Relaxed structures: Cmcm Y3Ge4(001) on Fm-3m TiN(100)

4 cells of Y3Ge4(001) on 10 of TiN(100), with [100] along [001]; the film is strained by +4.1% and −0.5% in the plane and −1.1% along its normal. The learned potential PET-MAD placed the film on the substrate, for up to three pairs of terminations. DFT then relaxed up to 6 Å on each side of the interface, with the rest of the substrate held and the rest of the film rigid, and the same atoms of each slab alone.

The interface (32 Ge, 60 N, 60 Ti and 24 Y atoms), relaxed in r2SCAN+rVV10:
176
Lattice="2.9929 2.9929 0 -14.9645 14.9645 0 0 0 40.32" pbc="T T F"
N 0.001 0 7.378
N -2.991 2.993 7.378
N 0.001 2.993 7.378
N -5.984 5.985 7.378
N -2.991 5.985 7.378
N -8.977 8.978 7.378
N -5.984 8.978 7.378
N -11.97 11.971 7.378
N -8.977 11.971 7.378
N -11.97 14.964 7.378
Ti 1.497 1.494 7.561
Ti -1.496 4.487 7.561
Ti 1.497 4.487 7.561
Ti -4.489 7.48 7.561
Ti -1.496 7.48 7.561
Ti -7.482 10.473 7.561
Ti -4.489 10.473 7.561
Ti -10.475 13.466 7.561
Ti -7.482 13.466 7.561
Ti -10.475 16.459 7.561
N 1.496 1.495 9.541
N -1.497 4.488 9.541
N 1.496 4.488 9.541
N -4.49 7.48 9.541
N -1.497 7.48 9.541
N -7.482 10.473 9.541
N -4.49 10.473 9.541
N -10.475 13.466 9.541
N -7.482 13.466 9.541
N -10.475 16.459 9.541
Ti -0.002 2.991 9.562
Ti 2.991 2.991 9.562
Ti -2.995 5.984 9.562
Ti -0.002 5.984 9.562
Ti -5.988 8.977 9.562
Ti -2.995 8.977 9.562
Ti -8.981 11.97 9.562
Ti -5.988 11.97 9.562
Ti -11.974 14.962 9.562
Ti -8.981 14.962 9.562
Ti 1.494 1.496 11.642
Ti -1.499 4.489 11.642
Ti 1.494 4.489 11.642
Ti -4.492 7.482 11.642
Ti -1.499 7.482 11.642
Ti -7.485 10.475 11.642
Ti -4.492 10.475 11.642
Ti -10.478 13.468 11.642
Ti -7.485 13.468 11.642
Ti -10.478 16.461 11.642
N 0 2.992 11.671
N 2.992 2.992 11.671
N -2.993 5.984 11.671
N 0 5.984 11.671
N -5.986 8.977 11.671
N -2.993 8.977 11.671
N -8.979 11.97 11.671
N -5.986 11.97 11.671
N -11.972 14.963 11.671
N -8.979 14.963 11.671
N 1.491 1.499 13.749
N -1.497 4.488 13.737
N -1.501 7.484 13.744
N -7.488 10.479 13.742
N -4.49 10.473 13.738
N -10.474 16.458 13.735
Ti -0.009 3 13.795
N 1.496 4.488 13.767
Ti -2.989 5.98 13.783
Ti -0.003 5.986 13.788
N -4.492 7.482 13.757
Ti -5.99 8.981 13.791
Ti -2.999 8.983 13.797
Ti -8.982 11.973 13.794
Ti -5.988 11.971 13.779
N -10.473 13.464 13.77
N -7.488 13.471 13.754
Ti -11.975 14.966 13.785
Ti -8.981 14.964 13.811
Ti -11.968 17.952 13.785
Ti -1.481 4.471 15.824
Ti -7.508 10.5 15.846
Ti -4.467 10.45 15.838
Ti -13.475 13.475 15.842
Ti 1.457 1.535 15.86
N -0.007 2.996 15.919
N 2.985 2.999 15.898
Ti 1.504 4.478 15.918
N -2.991 5.981 15.865
N -0.001 5.985 15.913
Ti -4.484 7.473 15.89
Ti -1.52 7.503 15.856
N -5.991 8.982 15.91
N -2.993 8.976 15.901
N -8.98 11.971 15.929
N -5.983 11.967 15.851
Ti -10.45 13.441 15.911
Ti -7.489 13.473 15.872
N -11.972 14.964 15.869
N -8.982 14.966 15.934
Ti -2.933 5.924 17.83
Ti -8.952 8.952 17.769
Ti -12.023 15.019 17.84
N -1.519 4.51 17.886
Ti -6.009 9 17.927
N -13.456 13.459 17.93
Ti -8.995 14.978 17.919
Ti -0.051 3.04 17.973
Ti -0.042 6.026 17.965
N -1.504 7.487 18.05
Ti -3.033 9.015 17.968
N -4.504 10.489 17.958
N -7.46 13.443 18.029
Ti -14.897 14.897 17.977
N -13.467 16.457 17.959
N 1.499 4.483 18.132
N -4.469 7.457 18.081
N -7.463 10.456 18.063
Ti -8.949 11.939 18.088
N -10.513 13.504 18.181
Ge -1.44 4.418 20.442
Y -3.993 6.968 20.452
Y 1.533 4.439 20.571
Ge -3.897 9.867 20.644
Y -11.077 14.047 20.601
Y -6.176 12.131 20.684
Ge -11.416 17.355 20.735
Ge -9.08 12.047 20.848
Y -0.587 6.552 22.537
Ge -10.163 16.126 22.526
Ge -0.421 3.394 22.639
Ge -2.662 8.627 22.578
Y -5.858 8.831 22.68
Ge -7.899 10.866 22.696
Y -13.326 16.288 22.714
Y -8.125 14.086 22.792
Ge -1.605 4.574 24.584
Ge -3.824 9.788 24.627
Ge -9.075 12.044 24.701
Ge -11.323 17.281 24.66
Y 1.475 4.487 24.806
Y -3.745 6.715 24.781
Y -6.004 11.966 24.825
Y -11.264 14.233 24.808
Ge 1.268 1.695 26.15
Ge -0.977 6.932 26.15
Ge -6.214 9.177 26.15
Ge -8.459 14.415 26.15
Y -1.215 4.199 27.526
Y -3.459 9.436 27.526
Y -8.697 11.681 27.526
Y -10.942 16.918 27.526
Ge 1.853 4.11 27.698
Ge -3.385 6.354 27.698
Ge -5.63 11.592 27.698
Ge -10.867 13.837 27.698
Y 0.89 2.081 29.614
Y -1.355 7.319 29.614
Y -6.592 9.564 29.614
Y -8.837 14.801 29.614
Ge 0.675 5.292 29.725
Ge -4.563 7.537 29.725
Ge -6.807 12.774 29.725
Ge -12.045 15.019 29.725
Ge 1.862 4.103 31.638
Ge -3.376 6.348 31.638
Ge -5.62 11.585 31.638
Ge -10.858 13.83 31.638
Y -1.248 4.217 31.837
Y -3.493 9.455 31.837
Y -8.73 11.7 31.837
Y -10.975 16.937 31.837
Ge 0.828 2.142 32.925
Ge -1.417 7.379 32.925
Ge -6.654 9.624 32.925
Ge -8.899 14.862 32.925

The strained slab of Cmcm Y3Ge4(001) alone (32 Ge and 24 Y atoms), relaxed in r2SCAN+rVV10:
56
Lattice="2.9929 2.9929 0 -14.9645 14.9645 0 0 0 25.6" pbc="T T F"
Ge -1.554 4.529 6.639
Ge -3.798 9.765 6.638
Ge -9.036 12.01 6.639
Ge -11.28 17.248 6.639
Y 1.422 4.548 6.688
Y -3.815 6.792 6.688
Y -6.06 12.03 6.688
Y -11.298 14.275 6.688
Ge -0.447 3.425 8.649
Ge -2.692 8.662 8.649
Ge -7.93 10.907 8.649
Ge -10.174 16.144 8.649
Y -0.625 6.595 8.694
Y -5.862 8.839 8.693
Y -8.107 14.077 8.693
Y -13.345 16.322 8.693
Ge -1.621 4.598 10.686
Ge -3.866 9.836 10.685
Ge -9.103 12.08 10.685
Ge -11.348 17.318 10.685
Y 1.45 4.521 10.836
Y -3.788 6.766 10.836
Y -6.033 12.003 10.836
Y -11.27 14.248 10.836
Ge 1.24 1.733 12.18
Ge -1.005 6.971 12.18
Ge -6.242 9.216 12.18
Ge -8.487 14.453 12.18
Y -1.243 4.237 13.556
Y -6.481 6.482 13.556
Y -8.725 11.72 13.556
Y -13.963 13.964 13.556
Ge 1.824 4.148 13.729
Ge -3.413 6.393 13.729
Ge -5.658 11.63 13.729
Ge -10.895 13.875 13.729
Y 0.862 2.12 15.645
Y -1.383 7.357 15.645
Y -6.62 9.602 15.645
Y -8.865 14.84 15.645
Ge 0.647 5.331 15.756
Ge -4.591 7.575 15.756
Ge -6.835 12.813 15.756
Ge -12.073 15.058 15.756
Ge 1.834 4.141 17.669
Ge -3.404 6.386 17.669
Ge -5.648 11.624 17.669
Ge -10.886 13.868 17.669
Y -1.276 4.256 17.868
Y -3.521 9.494 17.868
Y -8.758 11.738 17.868
Y -11.003 16.976 17.868
Ge 0.8 2.18 18.956
Ge -1.445 7.418 18.956
Ge -6.683 9.663 18.956
Ge -8.927 14.9 18.956

The interface (32 Ge, 60 N, 60 Ti and 24 Y atoms), relaxed in r2SCAN+rVV10:
176
Lattice="2.9929 2.9929 0 -14.9645 14.9645 0 0 0 38.4" pbc="T T F"
N 0.001 0 6.545
N -2.991 2.993 6.545
N 0.001 2.993 6.545
N -5.984 5.985 6.545
N -2.991 5.985 6.545
N -8.977 8.978 6.545
N -5.984 8.978 6.545
N -11.97 11.971 6.545
N -8.977 11.971 6.545
N -11.97 14.964 6.545
Ti 1.497 1.494 6.728
Ti -1.496 4.487 6.728
Ti 1.497 4.487 6.728
Ti -4.489 7.48 6.728
Ti -1.496 7.48 6.728
Ti -7.482 10.473 6.728
Ti -4.489 10.473 6.728
Ti -10.475 13.466 6.728
Ti -7.482 13.466 6.728
Ti -10.475 16.459 6.728
N 1.496 1.495 8.709
Ti -0.002 2.991 8.729
Ti 2.991 2.991 8.729
N -1.497 4.488 8.709
N 1.496 4.488 8.709
Ti -2.995 5.984 8.729
Ti -0.002 5.984 8.729
N -4.49 7.48 8.709
N -1.497 7.48 8.709
Ti -5.988 8.977 8.729
Ti -2.995 8.977 8.729
N -7.482 10.473 8.709
N -4.49 10.473 8.709
Ti -8.981 11.97 8.729
Ti -5.988 11.97 8.729
N -10.475 13.466 8.709
N -7.482 13.466 8.709
Ti -11.974 14.962 8.729
Ti -8.981 14.962 8.729
N -10.475 16.459 8.709
Ti 1.494 1.496 10.809
N 0 2.992 10.838
N 2.992 2.992 10.838
Ti -1.499 4.489 10.809
Ti 1.494 4.489 10.809
N -2.993 5.984 10.838
N 0 5.984 10.838
Ti -4.492 7.482 10.809
Ti -1.499 7.482 10.809
N -5.986 8.977 10.838
N -2.993 8.977 10.838
Ti -7.485 10.475 10.809
Ti -4.492 10.475 10.809
N -8.979 11.97 10.838
N -5.986 11.97 10.838
Ti -10.478 13.468 10.809
Ti -7.485 13.468 10.809
N -11.972 14.963 10.838
N -8.979 14.963 10.838
Ti -10.478 16.461 10.809
Ti -0.001 2.992 12.95
N -1.495 4.487 12.906
N 1.5 4.484 12.907
N -4.485 7.476 12.914
N -1.494 7.478 12.934
Ti -5.982 8.973 12.946
N -7.483 10.474 12.919
N -4.487 10.471 12.909
N -10.475 13.466 12.918
N -7.483 13.466 12.931
Ti -11.973 14.964 12.949
N -13.468 16.458 12.932
N -10.478 16.461 12.911
Ti -2.992 5.983 12.967
Ti 0.004 5.981 12.952
Ti -2.988 8.972 12.953
Ti -8.975 11.965 12.967
Ti -5.988 11.972 12.97
Ti -8.984 14.967 12.957
Ti -11.97 17.952 12.959
Ti -1.478 4.469 15.027
Ti 1.511 4.472 15.015
Ti -7.455 7.456 15.02
Ti -4.471 7.462 15.029
N -5.98 8.973 15.037
Ti -7.494 10.485 15.037
Ti -10.466 13.456 15.042
Ti -10.479 16.462 15.014
Ti 1.487 1.502 15.074
N 0.007 2.983 15.058
N -2.98 5.972 15.092
N 0.001 5.984 15.054
Ti -1.502 7.487 15.069
N -2.981 8.966 15.076
N -8.983 11.973 15.088
N -5.982 11.966 15.084
Ti -7.5 13.483 15.076
N -11.979 14.968 15.082
N -8.979 14.963 15.054
N -11.972 17.954 15.089
Ti -5.959 8.954 16.983
Ti -2.932 2.933 17.057
Ti 2.989 2.992 17.095
N -1.493 4.488 17.098
N 1.497 4.484 17.116
Ti -2.981 5.972 17.076
N -4.474 7.465 17.134
N -7.442 10.436 17.148
Ti -5.965 11.95 17.094
Ti -9.04 15.023 17.073
N -10.49 16.472 17.071
Ti -0.029 3.019 17.153
N -7.486 7.489 17.153
Ti -2.992 8.977 17.226
Ti -8.971 11.959 17.171
N -10.486 13.475 17.172
N -7.509 13.49 17.249
Ti -11.955 14.944 17.161
N 1.482 1.506 17.322
N -1.453 7.437 17.351
Ge -10.375 16.352 19.396
Ge -0.755 3.695 19.722
Y 1.447 1.533 19.785
Y -1.087 7.055 19.841
Ge -8.399 11.36 19.801
Ge -3.212 9.162 19.887
Y -8.288 14.241 19.982
Y -6.194 9.141 20.147
Ge -6.11 12.059 20.878
Ge -3.844 6.81 21.061
Ge 1.661 4.306 21.187
Ge -11.057 14.021 21.312
Y -1.134 4.1 22.601
Y -10.879 16.835 22.581
Y -8.643 11.602 22.693
Ge 1.056 1.914 22.802
Ge -1.183 7.148 22.835
Y -3.377 9.331 22.754
Ge -8.719 14.682 22.834
Ge -6.459 9.431 22.909
Y 1.973 3.994 24.778
Ge -0.077 6.019 24.778
Y -3.265 6.239 24.778
Ge -5.315 8.264 24.778
Y -5.51 11.477 24.778
Ge -7.559 13.501 24.778
Y -10.747 13.721 24.778
Ge -12.797 15.746 24.778
Ge 1.016 1.969 26.758
Ge -1.228 7.207 26.758
Ge -6.466 9.451 26.758
Ge -8.711 14.689 26.758
Y -1.155 4.13 26.927
Y -3.399 9.367 26.927
Y -8.637 11.612 26.927
Y -10.882 16.849 26.927
Ge 1.584 4.389 28.325
Ge -3.654 6.634 28.325
Ge -5.899 11.871 28.325
Ge -11.136 14.116 28.325
Y 1.343 1.632 29.679
Y -0.901 6.87 29.679
Y -6.139 9.114 29.679
Y -8.383 14.352 29.679
Ge -0.82 3.797 29.831
Ge -3.065 9.034 29.831
Ge -8.303 11.279 29.831
Ge -10.547 16.517 29.831
Y 1.172 4.797 31.774
Y -4.066 7.042 31.774
Y -6.311 12.28 31.774
Y -11.548 14.524 31.774
Ge -1.88 4.849 31.866
Ge -4.125 10.086 31.866
Ge -9.363 12.331 31.866
Ge -11.607 17.569 31.866

The strained slab of Cmcm Y3Ge4(001) alone (32 Ge and 24 Y atoms), relaxed in r2SCAN+rVV10:
56
Lattice="2.9929 2.9929 0 -14.9645 14.9645 0 0 0 25.6" pbc="T T F"
Ge -0.927 3.892 6.619
Ge -3.172 9.13 6.619
Ge -8.41 11.374 6.619
Ge -10.655 16.612 6.619
Y 1.299 1.665 7.111
Y -0.946 6.902 7.111
Y -6.183 9.147 7.111
Y -8.428 14.384 7.111
Ge 1.296 4.661 7.827
Ge -3.941 6.905 7.827
Ge -6.186 12.143 7.827
Ge -11.424 14.388 7.827
Y -1.115 4.078 9.731
Y -3.359 9.316 9.731
Y -8.597 11.561 9.731
Y -10.842 16.798 9.731
Ge 1.079 1.898 9.971
Ge -1.166 7.136 9.971
Ge -6.403 9.38 9.971
Ge -8.648 14.618 9.971
Y 2.028 3.943 11.865
Ge -0.022 5.968 11.865
Y -3.21 6.188 11.865
Ge -5.26 8.213 11.865
Y -5.455 11.425 11.865
Ge -7.504 13.45 11.865
Y -10.692 13.67 11.865
Ge -12.742 15.695 11.865
Ge 1.071 1.918 13.845
Ge -1.173 7.155 13.845
Ge -6.411 9.4 13.845
Ge -8.656 14.638 13.845
Y -1.1 4.078 14.014
Y -3.344 9.316 14.014
Y -8.582 11.561 14.014
Y -10.827 16.798 14.014
Ge 1.639 4.338 15.412
Ge -3.599 6.583 15.412
Ge -5.844 11.82 15.412
Ge -11.081 14.065 15.412
Y 1.399 1.581 16.767
Y -0.846 6.818 16.767
Y -6.084 9.063 16.767
Y -8.328 14.301 16.767
Ge -0.765 3.745 16.919
Ge -3.01 8.983 16.919
Ge -8.248 11.228 16.919
Ge -10.492 16.465 16.919
Y 1.227 4.746 18.862
Y -4.011 6.991 18.862
Y -6.256 12.228 18.862
Y -11.493 14.473 18.862
Ge -1.825 4.798 18.954
Ge -4.07 10.035 18.954
Ge -9.308 12.28 18.954
Ge -11.552 17.517 18.954

The interface (32 Ge, 60 N, 60 Ti and 24 Y atoms), relaxed in r2SCAN+rVV10:
176
Lattice="2.9929 2.9929 0 -14.9645 14.9645 0 0 0 38.4" pbc="T T F"
N 0.001 0 6.573
N -2.991 2.993 6.573
N 0.001 2.993 6.573
N -5.984 5.985 6.573
N -2.991 5.985 6.573
N -8.977 8.978 6.573
N -5.984 8.978 6.573
N -11.97 11.971 6.573
N -8.977 11.971 6.573
N -11.97 14.964 6.573
Ti 1.497 1.494 6.756
Ti -1.496 4.487 6.756
Ti 1.497 4.487 6.756
Ti -4.489 7.48 6.756
Ti -1.496 7.48 6.756
Ti -7.482 10.473 6.756
Ti -4.489 10.473 6.756
Ti -10.475 13.466 6.756
Ti -7.482 13.466 6.756
Ti -10.475 16.459 6.756
N 1.496 1.495 8.737
N -1.497 4.488 8.737
N 1.496 4.488 8.737
N -4.49 7.48 8.737
N -1.497 7.48 8.737
N -7.482 10.473 8.737
N -4.49 10.473 8.737
N -10.475 13.466 8.737
N -7.482 13.466 8.737
N -10.475 16.459 8.737
Ti -0.002 2.991 8.757
Ti 2.991 2.991 8.757
Ti -2.995 5.984 8.757
Ti -0.002 5.984 8.757
Ti -5.988 8.977 8.757
Ti -2.995 8.977 8.757
Ti -8.981 11.97 8.757
Ti -5.988 11.97 8.757
Ti -11.974 14.962 8.757
Ti -8.981 14.962 8.757
Ti 1.494 1.496 10.837
Ti -1.499 4.489 10.837
Ti 1.494 4.489 10.837
Ti -4.492 7.482 10.837
Ti -1.499 7.482 10.837
Ti -7.485 10.475 10.837
Ti -4.492 10.475 10.837
Ti -10.478 13.468 10.837
Ti -7.485 13.468 10.837
Ti -10.478 16.461 10.837
N 0 2.992 10.866
N 2.992 2.992 10.866
N -2.993 5.984 10.866
N 0 5.984 10.866
N -5.986 8.977 10.866
N -2.993 8.977 10.866
N -8.979 11.97 10.866
N -5.986 11.97 10.866
N -11.972 14.963 10.866
N -8.979 14.963 10.866
N -1.498 4.489 12.946
N 1.496 4.488 12.936
N -4.49 7.481 12.945
N -4.492 10.475 12.944
N -10.474 13.466 12.936
N -7.481 13.464 12.94
N -13.467 16.458 12.937
N -10.475 16.458 12.947
Ti 0.004 2.987 12.98
Ti -2.991 5.982 12.989
Ti -0.004 5.988 12.997
N -1.495 7.479 12.951
Ti -5.988 8.979 12.99
Ti -2.992 8.976 12.985
N -7.481 10.471 12.964
Ti -8.976 11.967 12.983
Ti -5.99 11.973 12.993
Ti -11.978 14.969 12.986
Ti -8.974 14.958 12.979
Ti -11.97 17.954 12.982
Ti 1.508 4.476 15.048
N 0.003 2.988 15.088
Ti -1.504 4.494 15.067
N -2.99 5.981 15.116
N 0.002 5.981 15.113
Ti -4.473 7.464 15.07
Ti -1.504 7.488 15.088
N -5.986 8.977 15.097
N -2.987 8.971 15.101
Ti -7.493 10.485 15.1
Ti -4.483 10.466 15.064
N -8.979 11.97 15.093
N -5.988 11.972 15.124
Ti -10.469 13.459 15.058
Ti -7.48 13.464 15.055
N -11.965 14.956 15.105
N -8.982 14.965 15.091
Ti -13.459 16.449 15.052
Ti -10.474 16.458 15.072
N -11.965 17.949 15.085
Ti 0.018 2.973 17.057
Ti 0.017 5.966 17.132
Ti -5.972 8.963 17.119
Ti -2.99 8.974 17.147
N -4.502 10.485 17.097
Ti -6.011 11.995 17.148
N -10.496 13.486 17.107
Ti -8.956 14.939 17.106
Ti -11.975 14.965 17.123
N -1.462 4.453 17.165
N 1.498 4.486 17.16
Ti -2.983 5.975 17.207
N -4.489 7.48 17.188
N -1.498 7.482 17.226
Ti -8.998 11.989 17.168
N -7.485 13.47 17.155
N -13.456 16.447 17.155
N -10.459 16.442 17.247
Ti -11.97 17.954 17.169
N -7.492 10.483 17.393
Ge -7.294 7.299 19.304
Ge -9.751 12.751 19.639
Ge -0.167 0.17 19.826
Ge -2.48 5.476 19.887
Y -7.444 10.438 20.002
Ge -2.997 3.001 20.438
Y -5.309 5.313 20.633
Y -12.712 12.716 20.556
Ge -12.725 15.722 20.641
Ge -10.405 10.409 20.691
Y 0.016 2.979 20.836
Ge -5.32 8.318 20.882
Ge -9.396 9.396 22.721
Ge -11.632 14.626 22.737
Ge -1.953 1.953 22.796
Y -2.139 5.136 22.847
Ge -4.177 7.171 22.822
Y -7.367 7.372 22.838
Y -9.55 12.546 22.773
Y -14.838 14.842 22.846
Ge -3.065 3.074 24.754
Ge -5.309 8.311 24.754
Ge -10.547 10.556 24.754
Ge -12.792 15.793 24.754
Y 0.002 2.99 24.923
Y -2.243 8.227 24.923
Y -7.481 10.472 24.923
Y -9.725 15.709 24.923
Ge -0.229 0.244 26.281
Ge -2.474 5.482 26.281
Ge -7.711 7.727 26.281
Ge -9.956 12.964 26.281
Y -2.715 2.724 27.656
Y -4.959 7.962 27.656
Y -10.197 10.206 27.656
Y -12.442 15.444 27.656
Ge 0.356 2.644 27.805
Ge -4.881 4.888 27.805
Ge -7.126 10.126 27.805
Ge -12.364 12.37 27.805
Y -0.635 0.641 29.798
Ge -0.813 3.814 29.829
Y -2.88 5.879 29.798
Ge -6.051 6.059 29.829
Y -8.117 8.124 29.798
Ge -8.295 11.296 29.829
Y -10.362 13.361 29.798
Ge -13.533 13.541 29.829
Y -2.678 2.687 31.811
Ge 0.313 2.686 31.839
Ge -4.925 4.93 31.839
Y -4.923 7.924 31.811
Y -10.161 10.169 31.811
Ge -7.169 10.168 31.839
Ge -12.407 12.413 31.839
Y -12.405 15.406 31.811

The strained slab of Cmcm Y3Ge4(001) alone (32 Ge and 24 Y atoms), relaxed in r2SCAN+rVV10:
56
Lattice="2.9929 2.9929 0 -14.9645 14.9645 0 0 0 25.6" pbc="T T F"
Ge -2.052 5.049 6.645
Ge -7.289 7.293 6.645
Ge -9.534 12.531 6.645
Ge -14.772 14.775 6.645
Y 0.055 2.941 7.739
Y -5.182 5.186 7.739
Y -7.427 10.423 7.739
Y -12.665 12.668 7.739
Ge -3.048 3.052 7.923
Ge -5.292 8.29 7.923
Ge -10.53 10.534 7.923
Ge -12.775 15.772 7.923
Ge -1.893 1.894 9.823
Ge -4.138 7.132 9.822
Ge -9.375 9.376 9.823
Ge -11.62 14.614 9.823
Y -2.089 5.088 9.975
Y -7.327 7.332 9.975
Y -9.572 12.57 9.975
Y -14.809 14.815 9.975
Ge -3.045 3.055 11.867
Ge -5.29 8.292 11.867
Ge -10.527 10.537 11.867
Ge -12.772 15.775 11.867
Y 0.022 2.971 12.036
Y -2.223 8.208 12.036
Y -7.461 10.453 12.036
Y -9.705 15.691 12.036
Ge -0.209 0.226 13.394
Ge -2.454 5.463 13.394
Ge -7.691 7.708 13.394
Ge -9.936 12.945 13.394
Y -2.695 2.705 14.769
Y -4.939 7.943 14.769
Y -10.177 10.187 14.769
Y -12.422 15.425 14.769
Ge 0.376 2.625 14.918
Ge -4.861 4.869 14.918
Ge -7.106 10.107 14.918
Ge -12.344 12.352 14.918
Y -0.615 0.623 16.911
Ge -0.793 3.795 16.942
Y -2.86 5.86 16.911
Ge -6.031 6.04 16.942
Y -8.097 8.105 16.911
Ge -8.275 11.277 16.942
Y -10.342 13.342 16.911
Ge -13.513 13.522 16.942
Y -2.658 2.668 18.923
Y -4.903 7.905 18.923
Y -10.141 10.15 18.923
Y -12.385 15.387 18.923
Ge 0.333 2.667 18.951
Ge -4.905 4.912 18.951
Ge -7.149 10.149 18.951
Ge -12.387 12.394 18.951
